Relaxed structures from a DFT study of one Ne atom in amorphous Si2N2O

They can include metastable forms, forms that only their symmetry keeps from distorting, and reference structures, such as a clean host or a free molecule. Many lattices were held, and may come from another functional. Learned potentials proposed many of the starting structures, and made any amorphous part.

A cell of the film with one added Ne (44 N, 1 Ne, 22 O and 44 Si atoms), relaxed in r2SCAN+rVV10:
111
Lattice="10.9159 -0.0544 0.1311 -0.0544 10.9652 0.2415 0.1311 0.2415 10.8042" pbc="T T T"
O 2.293 2.787 0.133
N 1.87 0.158 0.312
N 1.98 6.529 0.43
O 4.144 9.861 0.564
Si 0.458 7.146 0.77
O 7.083 1.912 0.946
N 9.024 4.012 0.926
Si 3.503 6.016 0.906
O 7.62 10.489 0.955
Si 6.32 3.324 1.073
Si 10.092 2.65 1.214
N 0.648 8.817 1.217
N 4.674 2.964 1.309
N 4.446 7.407 1.343
Si 3.128 10.655 1.518
O 7.627 6.34 1.656
Si 8.694 7.561 1.651
Si 7.806 0.751 1.754
N 10.145 6.495 1.847
O 0.383 3.204 2.023
N 9.388 1.348 2.134
O 3.445 5.101 2.182
Si 8.301 4.958 2.278
N 3.835 0.685 2.48
N 6.823 4.113 2.557
Si 4.014 2.367 2.795
Si 3.934 7.968 2.885
Si 0.961 9.082 2.89
N 2.718 9.403 2.917
N 8.349 8.562 3.052
N 7.063 0.141 3.153
N 5.146 9.067 3.418
Si 1.076 3.307 3.506
Si 10.732 6.042 3.479
Si 10.174 0.798 3.577
N 2.751 3.181 3.565
Si 6.846 9.391 3.584
N 10.744 10.145 3.737
N 1.11 5.055 3.795
Si 3.014 5.125 3.757
N 9.153 5.31 3.814
O 3.158 6.903 3.804
N 0.181 7.769 3.768
O 5.277 2.455 3.896
Si 4.059 10.397 3.856
Si 5.958 3.983 4.05
Si 9.74 8.756 4.121
N 0.212 2.032 4.362
N 4.635 4.912 4.644
Si 7.458 0.287 4.849
N 9.082 0.661 4.906
O 7.234 6.823 5.11
N 7.149 4.112 5.306
Si 8.191 5.485 5.253
N 7.041 9.569 5.29
N 4.157 10.995 5.422
O 9.254 8.271 5.673
N 6.702 1.423 5.865
Si 10.139 1.565 5.904
Si 4.963 1.427 6.004
O 2.717 5.206 6.144
Si 7.33 8.133 6.092
Si 4.247 4.558 6.289
Si 7.531 2.843 6.394
N 4.138 2.857 6.564
N 9.275 2.9 6.567
O 0.656 7.049 6.579
N 9.211 5.745 6.67
Si 9.991 7.331 6.872
Si 3.815 10.331 7.023
N 10.69 0.424 7.087
Si 1.569 5.798 7.113
O 4.633 8.999 7.331
O 2.199 10.322 7.251
O 0.53 4.558 7.382
Si 9.826 4.281 7.462
N 4.566 0.664 7.575
N 7.057 7.866 7.645
Si 1.255 0.346 7.847
O 6.921 3.188 7.848
N 4.991 5.133 7.804
Si 3.758 2.046 8.111
N 9.725 8.462 8.145
N 2.483 6.427 8.405
Si 5.784 8.488 8.448
Si 9.905 10.204 8.443
N 2.087 1.678 8.588
Si 5.878 3.925 8.826
Si 4.117 6.088 8.927
O 9.317 3.975 8.97
O 8.499 10.636 9.132
N 4.591 2.873 9.336
N 0.316 10.529 9.377
N 4.714 7.581 9.463
Si 1.859 7.418 9.615
O 8.661 6.252 9.69
Si 9.5 7.627 9.651
O 2.344 8.991 9.775
N 0.188 7.391 9.909
N 6.254 9.368 9.919
Ne 0.725 4.732 10.031
Si 8.493 4.705 10.165
Si 1.55 1.858 10.266
N 6.808 4.301 10.28
N 4.083 5.242 10.419
Si 7.784 9.879 10.403
Si 1.268 9.937 10.636
O 10.911 2.227 10.671
Si 3.914 3.581 10.732
Si 4.929 8.683 10.803
N 8.829 8.582 10.912

A cell of the film with one added Ne (44 N, 1 Ne, 22 O and 44 Si atoms), relaxed in r2SCAN+rVV10:
111
Lattice="10.9159 -0.0544 0.1311 -0.0544 10.9652 0.2415 0.1311 0.2415 10.8042" pbc="T T T"
O 2.264 2.844 0.092
N 1.862 0.172 0.302
N 1.966 6.479 0.432
O 4.12 9.858 0.551
Si 0.448 7.11 0.77
O 7.081 1.906 0.944
N 9.024 4.024 0.926
Si 3.506 6.009 0.902
O 7.666 10.491 0.964
Si 6.312 3.314 1.066
Si 10.094 2.667 1.208
N 0.653 8.793 1.205
N 4.664 2.946 1.293
N 4.431 7.409 1.337
Si 3.118 10.66 1.513
O 7.617 6.343 1.664
Si 8.693 7.558 1.659
Si 7.816 0.756 1.758
N 10.135 6.491 1.862
O 0.388 3.202 2.021
N 9.393 1.363 2.134
O 3.465 5.076 2.166
Si 8.295 4.96 2.28
N 3.83 0.682 2.481
N 6.818 4.106 2.55
Si 4.011 2.363 2.788
Si 3.914 7.974 2.868
Si 0.952 9.072 2.88
N 2.707 9.406 2.912
N 8.342 8.557 3.059
N 7.063 0.139 3.151
N 5.135 9.065 3.412
Si 1.073 3.301 3.505
Si 10.727 6.038 3.488
Si 10.175 0.8 3.573
N 2.747 3.175 3.557
Si 6.838 9.389 3.585
Si 3.008 5.112 3.734
O 3.114 6.892 3.744
N 10.737 10.143 3.723
N 1.107 5.048 3.792
N 9.149 5.302 3.82
N 0.174 7.767 3.774
O 5.275 2.448 3.891
Si 4.051 10.396 3.859
Si 5.956 3.98 4.044
Si 9.736 8.757 4.123
N 0.214 2.027 4.364
N 4.628 4.904 4.624
Si 7.457 0.287 4.847
N 9.082 0.66 4.903
O 7.249 6.827 5.134
N 7.144 4.113 5.307
Si 8.194 5.482 5.262
N 7.037 9.569 5.29
N 4.159 10.995 5.426
O 9.261 8.28 5.685
Ne 4.594 7.338 5.76
N 6.703 1.427 5.86
Si 10.138 1.561 5.905
Si 4.962 1.443 5.994
O 2.718 5.208 6.14
Si 7.359 8.146 6.104
Si 4.249 4.564 6.276
Si 7.534 2.844 6.393
N 4.13 2.871 6.547
N 9.281 2.899 6.573
O 0.669 7.038 6.58
N 9.225 5.739 6.673
Si 10.006 7.326 6.876
Si 3.823 10.363 7.044
N 10.69 0.415 7.084
Si 1.579 5.787 7.124
O 2.208 10.33 7.261
O 0.542 4.552 7.417
O 4.667 9.079 7.42
Si 9.839 4.278 7.474
N 4.568 0.704 7.572
N 7.085 7.9 7.66
Si 1.254 0.351 7.847
O 6.926 3.186 7.848
N 5.004 5.141 7.792
Si 3.745 2.073 8.098
N 9.75 8.451 8.154
N 2.5 6.416 8.407
Si 9.913 10.194 8.444
Si 5.818 8.513 8.479
N 2.077 1.691 8.576
Si 5.879 3.928 8.82
Si 4.14 6.098 8.923
O 9.334 3.987 8.985
O 8.507 10.624 9.133
N 4.581 2.889 9.325
N 0.319 10.53 9.379
N 4.743 7.584 9.466
Si 1.841 7.373 9.621
O 8.61 6.258 9.684
Si 9.493 7.606 9.651
O 2.315 8.951 9.773
N 0.169 7.297 9.909
N 6.272 9.375 9.957
Si 8.487 4.709 10.167
Si 1.541 1.884 10.251
N 6.807 4.289 10.278
N 4.11 5.252 10.414
Si 7.807 9.877 10.418
Si 1.273 9.932 10.634
O 10.905 2.268 10.652
Si 3.907 3.596 10.721
Si 4.931 8.684 10.807
N 8.849 8.575 10.917

A cell of the film with one added Ne (44 N, 1 Ne, 22 O and 44 Si atoms), relaxed in r2SCAN+rVV10:
111
Lattice="10.9159 -0.0544 0.1311 -0.0544 10.9652 0.2415 0.1311 0.2415 10.8042" pbc="T T T"
N 1.837 0.181 0.3
N 1.938 6.447 0.418
O 4.121 9.929 0.531
Si 0.439 7.114 0.757
O 7.075 1.912 0.93
N 9.041 4.023 0.912
Si 3.491 6.031 0.897
O 7.663 10.501 0.938
Si 6.32 3.327 1.065
Si 10.109 2.673 1.191
N 0.649 8.794 1.195
N 4.668 2.979 1.295
N 4.343 7.484 1.296
Si 3.102 10.695 1.504
O 7.658 6.307 1.568
Si 8.686 7.556 1.623
Si 7.821 0.763 1.735
N 10.134 6.498 1.853
O 0.401 3.211 2.008
N 9.399 1.373 2.112
O 3.507 5.139 2.192
Si 8.318 4.953 2.263
N 3.802 0.719 2.473
N 6.84 4.103 2.553
Si 4.013 2.393 2.784
Si 3.882 8.022 2.863
Si 0.935 9.09 2.868
N 2.685 9.441 2.906
N 8.316 8.54 3.035
N 7.078 0.152 3.135
Ne 5.908 6.619 3.191
N 5.115 9.116 3.389
Si 1.082 3.325 3.494
Si 10.729 6.055 3.478
Si 10.173 0.817 3.558
N 2.757 3.213 3.555
Si 6.825 9.408 3.566
N 10.71 10.152 3.701
N 1.113 5.073 3.782
Si 3.029 5.143 3.758
N 9.149 5.321 3.811
O 3.158 6.932 3.8
N 0.167 7.783 3.762
Si 4.036 10.434 3.845
O 5.282 2.45 3.881
Si 5.974 3.968 4.052
Si 9.715 8.76 4.101
N 0.222 2.041 4.347
N 4.645 4.896 4.65
Si 7.467 0.295 4.833
N 9.087 0.681 4.893
O 7.268 6.82 5.188
N 7.167 4.106 5.306
Si 8.211 5.479 5.269
N 7.046 9.574 5.269
N 4.153 11.015 5.415
O 9.264 8.286 5.671
N 6.711 1.425 5.859
Si 10.153 1.569 5.894
Si 4.973 1.431 6.005
O 2.729 5.203 6.133
Si 7.372 8.163 6.109
Si 4.26 4.557 6.289
Si 7.549 2.839 6.396
N 4.15 2.858 6.565
N 9.295 2.899 6.575
O 0.685 7.039 6.559
N 9.249 5.738 6.67
Si 10.023 7.33 6.856
Si 3.827 10.334 7.012
N 10.706 0.417 7.067
Si 1.588 5.789 7.113
O 4.661 9.009 7.3
O 2.214 10.311 7.253
O 0.557 4.551 7.416
Si 9.854 4.278 7.474
N 4.576 0.664 7.573
N 7.111 7.944 7.672
Si 1.266 0.342 7.835
O 6.935 3.186 7.848
N 5.011 5.143 7.798
Si 3.767 2.047 8.107
N 9.765 8.458 8.128
N 2.5 6.417 8.401
Si 5.803 8.524 8.442
Si 9.918 10.198 8.424
N 2.094 1.678 8.57
Si 5.89 3.93 8.821
Si 4.142 6.11 8.918
O 9.342 3.983 8.981
O 8.509 10.63 9.105
N 4.595 2.886 9.328
N 4.731 7.61 9.439
N 0.324 10.526 9.362
O 8.624 6.257 9.648
Si 1.834 7.369 9.614
Si 9.486 7.617 9.622
O 2.326 8.947 9.787
N 0.162 7.321 9.896
N 6.239 9.416 9.917
Si 1.547 1.89 10.237
Si 8.498 4.716 10.158
N 6.816 4.3 10.275
N 4.115 5.271 10.415
Si 7.787 9.891 10.385
O 10.915 2.281 10.631
Si 1.267 9.934 10.627
Si 3.916 3.61 10.715
Si 4.886 8.738 10.769
O 2.407 3.087 10.884
N 8.827 8.582 10.884

A cell of the film with one added Ne (44 N, 1 Ne, 22 O and 44 Si atoms), relaxed in r2SCAN+rVV10:
111
Lattice="10.9159 -0.0544 0.1311 -0.0544 10.9652 0.2415 0.1311 0.2415 10.8042" pbc="T T T"
O 2.273 2.825 0.097
N 1.834 0.16 0.319
N 1.906 6.385 0.417
O 4.128 9.93 0.548
Si 0.436 7.094 0.774
N 9.037 4.013 0.938
Si 3.46 6.002 0.908
O 7.688 10.546 0.881
O 7.071 1.917 0.988
Si 6.31 3.326 1.089
Si 10.106 2.658 1.215
N 0.657 8.77 1.22
N 4.66 2.962 1.311
N 4.265 7.475 1.286
Ne 6.468 8.387 1.5
Si 3.102 10.682 1.528
Si 7.824 0.744 1.746
O 7.655 6.324 1.666
Si 8.716 7.558 1.665
N 10.138 6.483 1.877
O 0.401 3.193 2.029
N 9.402 1.352 2.135
O 3.493 5.113 2.203
Si 8.316 4.948 2.295
N 3.82 0.693 2.497
N 6.824 4.119 2.567
Si 4.015 2.373 2.805
Si 3.879 7.988 2.881
Si 0.95 9.07 2.892
N 2.695 9.424 2.924
N 7.078 0.112 3.145
N 8.359 8.551 3.085
Si 1.083 3.305 3.515
Si 10.734 6.038 3.505
N 5.111 9.053 3.473
Si 10.182 0.798 3.577
N 2.758 3.191 3.577
Si 6.833 9.375 3.631
N 10.742 10.139 3.735
N 1.115 5.052 3.803
Si 3.021 5.128 3.769
N 9.161 5.293 3.837
O 3.136 6.907 3.81
N 0.184 7.765 3.788
O 5.283 2.457 3.899
Si 4.037 10.397 3.871
Si 5.964 3.985 4.06
Si 9.744 8.752 4.141
N 0.221 2.027 4.369
N 4.645 4.918 4.655
Si 7.468 0.284 4.849
N 9.09 0.658 4.908
O 7.245 6.817 5.132
N 7.153 4.103 5.32
Si 8.197 5.473 5.271
N 7.048 9.569 5.322
N 4.146 11.009 5.428
O 9.261 8.26 5.692
N 6.707 1.417 5.864
Si 10.15 1.553 5.912
Si 4.968 1.424 6.01
O 2.72 5.184 6.144
Si 7.358 8.128 6.113
Si 4.257 4.551 6.295
Si 7.538 2.832 6.404
N 4.146 2.851 6.571
N 9.283 2.881 6.587
O 0.666 7.016 6.575
N 9.221 5.724 6.686
Si 10.005 7.306 6.881
Si 3.829 10.324 7.021
N 10.71 0.399 7.082
Si 1.573 5.764 7.119
O 4.665 8.995 7.289
O 2.219 10.288 7.278
O 0.539 4.528 7.414
Si 9.835 4.261 7.485
N 4.574 0.656 7.581
N 7.088 7.861 7.666
N 5.002 5.125 7.808
Si 1.268 0.323 7.852
O 6.93 3.175 7.86
Si 3.764 2.037 8.116
N 9.745 8.435 8.147
N 2.48 6.388 8.41
Si 5.796 8.493 8.43
Si 9.92 10.174 8.43
N 2.092 1.66 8.587
Si 5.886 3.916 8.835
Si 4.123 6.082 8.924
O 9.336 3.974 8.997
O 8.497 10.608 9.076
N 4.591 2.87 9.341
N 4.708 7.586 9.422
N 0.326 10.495 9.374
Si 1.817 7.336 9.627
O 8.617 6.244 9.691
Si 9.472 7.609 9.651
O 2.339 8.913 9.825
N 0.151 7.327 9.914
N 6.208 9.404 9.887
Si 8.493 4.699 10.182
Si 1.542 1.87 10.255
N 6.811 4.283 10.293
N 4.107 5.251 10.426
Si 7.768 9.888 10.36
Si 1.266 9.91 10.648
O 10.91 2.265 10.651
Si 3.911 3.59 10.728
Si 4.81 8.731 10.726
N 8.815 8.579 10.905

A cell of the film with one added Ne (44 N, 1 Ne, 22 O and 44 Si atoms), relaxed in r2SCAN+rVV10:
111
Lattice="11.3373 0.2535 -0.1666 0.2492 10.9846 -0.1479 -0.1631 -0.1485 10.6137" pbc="T T T"
Si 9.516 6.411 0.106
N 3.45 2.311 0.206
N 6.626 4.739 0.215
O 6.669 9.067 0.218
N 3.69 10.613 0.247
Si 7.111 1.437 0.345
Si 10.747 4.364 0.345
N 10.917 9.677 0.271
Si 0.146 1.757 0.707
N 8.387 0.292 0.854
N 11.033 5.916 0.924
N 4.195 8.085 0.945
N 1.001 0.553 1.449
O 8.643 6.83 1.379
Si 2.998 5.072 1.473
Si 5.712 8.766 1.496
N 10.74 3.15 1.566
Si 6.162 4.063 1.636
Si 0.587 9.962 1.645
Si 2.826 10.977 1.627
N 6.389 2.252 1.662
Si 3.507 2.734 1.896
N 4.447 4.207 2.03
N 2.038 3.662 2.067
N 2.21 6.446 2.208
N 2.134 9.41 2.172
Si 3.078 7.94 2.292
Si 8.921 10.814 2.346
O 6.416 7.591 2.356
Si 0.489 6.153 2.528
Si 8.007 7.567 2.631
N 3.476 1.19 2.656
N 5.648 9.973 2.735
Si 0.578 3.351 2.93
O 11.252 7.849 2.884
N 8.767 9.137 2.852
N 10.782 10.633 2.871
Si 6.922 2.292 3.297
N 7.086 4.038 3.269
N 8.206 1.099 3.538
Si 10.33 8.995 3.549
Si 4.687 0.445 3.589
N 0.126 4.846 3.674
O 4.025 7.915 3.657
O 0.624 1.981 3.815
N 8.175 6.693 4.064
Si 5.093 9.054 4.189
Si -0.049 0.587 4.311
N 5.649 1.647 4.316
Si 7.697 5.049 4.527
N 4.155 10.438 4.591
O 1.405 10.687 4.748
Si 10.766 5.052 5.108
O 10.452 8.995 5.135
Ne 3.306 4.42 5.162
Si 8.488 1.176 5.27
N 10.204 1.327 5.371
N 9.133 4.557 5.44
N 6.34 8.631 5.377
Si 7.428 7.281 5.514
Si 2.814 10.853 5.506
O 11.048 6.514 5.729
N 7.599 2.598 5.809
N 6.663 5.743 5.846
Si 6.17 1.639 5.981
O 0.297 3.571 5.981
N 7.328 0.229 6.13
O 2.727 1.436 6.117
Si 10.952 2.486 6.416
Si 10.389 7.87 6.358
Si 6.786 9.853 6.6
N 8.683 7.693 6.677
Si 8.447 3.683 6.846
O 2.836 9.79 6.753
O 5.359 10.59 6.889
O 5.058 2.295 6.97
Si 3.489 2.039 7.446
Si 6.289 5.474 7.532
N 9.789 2.947 7.61
O 0.53 1.459 7.726
N 11.321 8.29 7.694
Si 4.038 10.194 7.759
O 4.726 5.311 7.981
O 2.253 6.207 8.047
N 7.365 4.251 8.055
N 7.243 9.344 8.188
N 2.823 3.402 8.255
O 6.746 6.805 8.347
Si 8.022 7.805 8.287
N 3.405 0.744 8.564
Si 3.269 5.058 8.625
Si 10.828 2.221 8.735
Si 1.321 7.369 8.687
O 9.66 9.907 8.795
N 4.66 9.146 8.934
O 2.264 8.552 9.302
Si 10.561 8.508 9.358
N 9.168 7.461 9.512
Si 6.192 9.747 9.457
Si 7.587 3.959 9.79
O 7.694 2.307 9.934
Si 2.299 3.225 9.898
N 10.305 1.21 9.964
O 0.431 7.127 10.022
N 5.726 0.421 10.108
Si 4.008 0.776 10.148
N 0.507 2.908 10.098
N 9.174 4.627 10.133
Si 3.543 8.894 10.194
Si 9.736 10.74 10.166
N 2.766 4.843 10.327

A cell of the film with one added Ne (44 N, 1 Ne, 22 O and 44 Si atoms), relaxed in r2SCAN+rVV10:
111
Lattice="11.3373 0.2535 -0.1666 0.2492 10.9846 -0.1479 -0.1631 -0.1485 10.6137" pbc="T T T"
Si 9.518 6.406 0.106
N 3.448 2.307 0.207
N 6.626 4.734 0.218
O 6.671 9.063 0.214
N 3.689 10.61 0.245
Si 7.111 1.432 0.347
Si 10.747 4.358 0.346
N 10.915 9.672 0.272
Si 0.145 1.751 0.709
N 8.386 0.287 0.856
N 11.036 5.909 0.923
N 4.197 8.082 0.936
O 8.649 6.824 1.382
N 1 0.547 1.451
Si 2.998 5.066 1.475
Si 5.714 8.762 1.491
N 10.739 3.145 1.567
Si 6.161 4.057 1.638
Si 0.587 9.955 1.646
Si 2.826 10.971 1.626
N 6.387 2.247 1.664
Si 3.505 2.729 1.898
N 4.446 4.201 2.033
N 2.037 3.657 2.071
N 2.211 6.442 2.208
N 2.136 9.403 2.171
O 6.42 7.586 2.348
Si 3.083 7.934 2.283
Si 8.92 10.808 2.348
Si 0.49 6.148 2.528
Si 8.008 7.561 2.631
N 3.476 1.184 2.655
N 5.656 9.972 2.73
Si 0.576 3.347 2.933
O 11.251 7.843 2.881
N 8.766 9.131 2.854
N 10.783 10.626 2.873
Si 6.921 2.285 3.299
N 7.082 4.032 3.271
N 8.206 1.094 3.539
Si 10.329 8.988 3.55
Si 4.688 0.439 3.586
O 4.049 7.908 3.632
N 0.125 4.842 3.677
O 0.62 1.976 3.816
N 8.171 6.686 4.065
Si 5.1 9.05 4.182
Si -0.05 0.581 4.312
N 5.648 1.638 4.317
Si 7.693 5.043 4.528
N 4.154 10.428 4.585
O 1.407 10.683 4.747
Si 10.758 5.041 5.109
O 10.452 8.982 5.136
Si 8.488 1.169 5.271
N 10.204 1.317 5.373
N 9.126 4.544 5.437
Ne 2.044 7.463 5.376
N 6.339 8.626 5.375
Si 7.425 7.275 5.514
Si 2.817 10.851 5.503
O 11.024 6.495 5.745
N 7.596 2.588 5.812
N 6.66 5.737 5.848
Si 6.168 1.629 5.983
O 0.292 3.561 5.979
N 7.329 0.22 6.129
O 2.731 1.434 6.114
Si 10.95 2.477 6.417
Si 10.381 7.862 6.362
Si 6.786 9.846 6.598
N 8.675 7.691 6.679
Si 8.444 3.674 6.847
O 2.836 9.796 6.755
O 5.361 10.59 6.884
O 5.059 2.293 6.97
Si 3.49 2.038 7.445
Si 6.288 5.468 7.534
N 9.787 2.939 7.611
O 0.529 1.453 7.727
N 11.317 8.285 7.696
Si 4.041 10.197 7.757
O 4.724 5.306 7.982
N 7.364 4.245 8.056
O 2.251 6.203 8.053
N 7.24 9.339 8.188
N 2.822 3.4 8.255
Si 8.018 7.8 8.29
O 6.743 6.8 8.35
N 3.408 0.745 8.564
Si 3.268 5.055 8.629
Si 10.827 2.215 8.736
Si 1.318 7.366 8.69
O 9.657 9.903 8.797
N 4.66 9.146 8.93
O 2.261 8.551 9.299
Si 10.558 8.504 9.359
N 9.166 7.456 9.513
Si 6.191 9.745 9.455
Si 7.587 3.954 9.792
O 7.695 2.303 9.936
Si 2.298 3.22 9.898
N 10.303 1.205 9.966
O 0.43 7.125 10.025
N 5.726 0.418 10.108
Si 4.008 0.774 10.149
N 0.507 2.902 10.099
N 9.174 4.622 10.134
Si 3.542 8.892 10.189
Si 9.734 10.736 10.168
N 2.765 4.837 10.33

A cell of the film with one added Ne (44 N, 1 Ne, 22 O and 44 Si atoms), relaxed in r2SCAN+rVV10:
111
Lattice="11.3373 0.2535 -0.1666 0.2492 10.9846 -0.1479 -0.1631 -0.1485 10.6137" pbc="T T T"
Si 9.517 6.406 0.107
N 3.449 2.302 0.209
N 6.625 4.733 0.219
O 6.671 9.061 0.21
N 3.686 10.605 0.24
Si 7.109 1.432 0.348
Si 10.746 4.358 0.348
N 10.911 9.676 0.274
Si 0.143 1.752 0.709
N 8.384 0.288 0.857
N 11.034 5.91 0.924
N 4.198 8.08 0.932
O 8.647 6.825 1.382
N 0.999 0.548 1.45
Si 2.998 5.062 1.48
Si 5.714 8.762 1.488
N 10.738 3.145 1.568
Si 6.162 4.056 1.639
Si 0.585 9.958 1.646
Si 2.825 10.97 1.622
N 6.387 2.246 1.665
Si 3.507 2.725 1.899
N 4.447 4.198 2.037
N 2.038 3.654 2.073
N 2.211 6.441 2.207
N 2.133 9.403 2.164
Si 3.08 7.935 2.277
Si 8.92 10.808 2.349
O 6.418 7.589 2.351
Si 0.49 6.148 2.528
Si 8.008 7.562 2.631
N 3.476 1.181 2.654
N 5.657 9.974 2.725
Si 0.576 3.346 2.932
O 11.252 7.844 2.884
N 8.767 9.131 2.855
N 10.782 10.627 2.873
Si 6.923 2.286 3.299
N 7.086 4.032 3.271
N 8.208 1.095 3.54
Si 4.691 0.44 3.585
O 4.04 7.918 3.626
Si 10.33 8.989 3.551
N 0.125 4.842 3.675
O 0.621 1.977 3.817
N 8.172 6.685 4.064
Si 5.102 9.052 4.176
Si -0.049 0.582 4.312
N 5.649 1.64 4.316
Si 7.696 5.043 4.53
N 4.158 10.43 4.584
O 1.409 10.684 4.743
Si 10.766 5.047 5.109
O 10.453 8.988 5.138
Si 8.49 1.173 5.271
N 10.206 1.321 5.374
N 9.133 4.553 5.442
N 6.348 8.63 5.367
Si 7.427 7.275 5.514
Si 2.819 10.851 5.5
O 11.049 6.508 5.73
N 7.599 2.595 5.811
N 6.662 5.737 5.85
Si 6.17 1.634 5.983
O 0.297 3.565 5.981
N 7.33 0.226 6.131
O 2.733 1.433 6.114
Ne 3.752 7.098 6.108
Si 10.953 2.481 6.418
Si 10.388 7.863 6.361
Si 6.788 9.848 6.594
N 8.682 7.685 6.678
Si 8.447 3.679 6.848
O 2.834 9.794 6.751
O 5.36 10.587 6.882
O 5.059 2.293 6.971
Si 3.491 2.035 7.446
Si 6.287 5.467 7.537
N 9.789 2.942 7.611
O 0.53 1.455 7.728
N 11.316 8.279 7.701
Si 4.04 10.193 7.753
O 4.726 5.299 8
N 7.365 4.246 8.058
O 2.227 6.176 8.072
N 7.242 9.339 8.183
N 2.823 3.393 8.261
O 6.742 6.802 8.347
Si 8.02 7.799 8.286
N 3.408 0.74 8.563
Si 3.267 5.046 8.639
Si 10.828 2.216 8.736
Si 1.312 7.357 8.697
O 9.657 9.905 8.797
N 4.662 9.144 8.926
O 2.268 8.538 9.29
Si 10.555 8.507 9.363
N 9.164 7.457 9.514
Si 6.193 9.743 9.451
Si 7.586 3.954 9.794
O 7.693 2.302 9.936
Si 2.297 3.214 9.902
N 10.301 1.207 9.966
O 0.427 7.135 10.037
N 5.726 0.415 10.108
Si 4.008 0.77 10.147
N 0.506 2.902 10.101
N 9.173 4.622 10.135
Si 3.544 8.888 10.184
Si 9.731 10.738 10.169
N 2.767 4.83 10.338

A cell of the film with one added Ne (44 N, 1 Ne, 22 O and 44 Si atoms), relaxed in r2SCAN+rVV10:
111
Lattice="11.3373 0.2535 -0.1666 0.2492 10.9846 -0.1479 -0.1631 -0.1485 10.6137" pbc="T T T"
Si 9.513 6.401 0.109
N 3.45 2.31 0.206
N 6.613 4.73 0.213
O 6.67 9.062 0.219
Si 7.109 1.43 0.348
Si 10.739 4.351 0.349
N 10.908 9.669 0.279
N 3.703 10.615 0.258
Si 0.145 1.747 0.705
N 8.383 0.284 0.855
N 11.037 5.908 0.912
N 4.192 8.081 0.942
N 1.002 0.544 1.446
O 8.644 6.825 1.382
Si 2.995 5.065 1.477
Si 5.71 8.761 1.495
N 10.736 3.136 1.567
Si 6.157 4.056 1.637
Si 0.586 9.956 1.645
Si 2.826 10.972 1.63
N 6.385 2.246 1.665
Si 3.504 2.729 1.898
N 4.443 4.202 2.036
N 2.034 3.655 2.067
N 2.207 6.44 2.209
N 2.134 9.404 2.172
Si 3.076 7.934 2.291
Si 8.919 10.807 2.346
O 6.414 7.584 2.354
Si 0.487 6.145 2.522
Si 8.004 7.562 2.633
N 3.472 1.187 2.661
N 5.647 9.967 2.735
Si 0.575 3.34 2.929
O 11.247 7.84 2.879
N 8.764 9.13 2.854
N 10.782 10.625 2.87
Si 6.92 2.286 3.299
N 7.082 4.033 3.27
N 8.202 1.091 3.538
Si 10.329 8.988 3.547
Si 4.686 0.439 3.589
N 0.118 4.836 3.665
O 4.025 7.911 3.654
O 0.622 1.971 3.814
N 8.171 6.686 4.066
Si 5.092 9.049 4.19
Si -0.05 0.578 4.31
N 5.647 1.639 4.316
Si 7.693 5.043 4.53
N 4.155 10.432 4.593
O 1.407 10.682 4.748
Si 10.759 5.045 5.099
O 10.454 8.995 5.133
Si 8.485 1.167 5.268
N 10.201 1.314 5.367
N 9.129 4.55 5.443
N 6.341 8.626 5.378
Si 7.429 7.275 5.517
Si 2.815 10.851 5.507
O 11.044 6.515 5.702
N 7.594 2.591 5.803
N 6.663 5.739 5.85
Si 6.166 1.632 5.982
O 0.285 3.56 5.973
N 7.326 0.222 6.132
O 2.728 1.434 6.118
Si 10.947 2.472 6.412
Si 10.394 7.867 6.352
Si 6.785 9.847 6.602
N 8.688 7.688 6.677
Si 8.444 3.668 6.846
O 2.836 9.789 6.754
O 5.359 10.586 6.893
O 5.057 2.291 6.971
Si 3.488 2.04 7.448
Si 6.296 5.467 7.536
N 9.775 2.91 7.605
O 0.531 1.452 7.721
N 11.326 8.279 7.692
Si 4.037 10.192 7.762
O 4.737 5.296 7.992
N 7.369 4.24 8.056
O 2.301 6.25 8.069
Ne 11.174 5.272 8.163
N 7.246 9.336 8.19
N 2.82 3.408 8.255
Si 8.031 7.799 8.288
O 6.757 6.797 8.352
N 3.404 0.743 8.567
Si 3.278 5.063 8.636
Si 10.824 2.201 8.731
Si 1.342 7.401 8.69
O 9.663 9.894 8.797
N 4.663 9.144 8.935
O 2.257 8.609 9.295
Si 10.57 8.502 9.364
N 9.181 7.447 9.51
Si 6.194 9.742 9.457
Si 7.58 3.95 9.794
O 7.694 2.3 9.938
Si 2.295 3.221 9.897
N 10.302 1.196 9.965
O 0.462 7.155 10.033
N 5.729 0.417 10.105
N 0.503 2.892 10.098
N 9.161 4.615 10.149
Si 4.012 0.777 10.15
Si 3.545 8.902 10.197
Si 9.73 10.729 10.169
N 2.761 4.838 10.331
